Tetragonal Li4PbTe2I2 from first principles

Li4PbTe2I2 was built from Li4PbSe2I2 (P4/mmm; itself a randomly generated crystal) by replacing Se by Te.

Method
We optimised the atoms and lattice with plane-wave PBE in VASP, keeping the symmetry. We then ran the hybrid HSE06@PBE (GPAW) on the result. For comparison we relaxed it with the machine-learned potential PET-OMat-S+D3(BJ).

Computing times, on virtual CPUs of a shared server
Method | k-points | One run
PBE (VASP) | 6×6×3 | not given
TPSS (VASP) | 6×6×3 | not given
HSE06@PBE (GPAW) | 3×3×2 | 67 s on 2 CPUs
PET-OMat-S+D3(BJ) | n/a | under 1 s on 1 CPU
One run is the wall time to compute the 9-atom cell from scratch, at fixed geometry with those k-points, plus any analysis of its bands, orbitals and charges, which differs between methods.

A machine-learned potential finds that this structure, once disturbed, distorts and gains at least 22 meV per atom. The HSE06@PBE k-mesh misses a band edge, which was reached by a step of 0.59 eV along the PBE bands. Spin-orbit coupling is left out of the properties listed below, though the crystal holds I, Pb and Te. The formation energy's elemental references include the I2 molecule.

Structure
{"space_group": "P4/mmm (No. 123)", "abc_angstrom": [4.84, 4.84, 12.405], "angles": [90, 90, 90], "sites": [["Li", "4i", 0, 0.5, 0.1547], ["Te", "2h", 0.5, 0.5, 0.2427], ["I", "1a", 0, 0, 0], ["I", "1b", 0, 0, 0.5], ["Pb", "1d", 0.5, 0.5, 0.5]]}

Properties
Property | PBE | HSE06@PBE | PET-OMat-S+D3(BJ)
Band gap (eV) | 0.82 | 1.40 | n/a
Formation energy (eV/atom) | −0.875 | n/a | −0.909
Volume per atom (Å³) | 32.29 | n/a | 30.07
Bulk modulus (GPa) | 19 | n/a | 22
Harmonic-mean electron mass (m_e) | 0.289 | n/a | n/a
Shear modulus (GPa) | 8 | n/a | 7

In PBE the gap is nearly direct; the valence edge is mainly Te p; the conduction edge is mainly Pb p.

Stability
At 0 K, PBE finds a vibration that is very soft or unstable.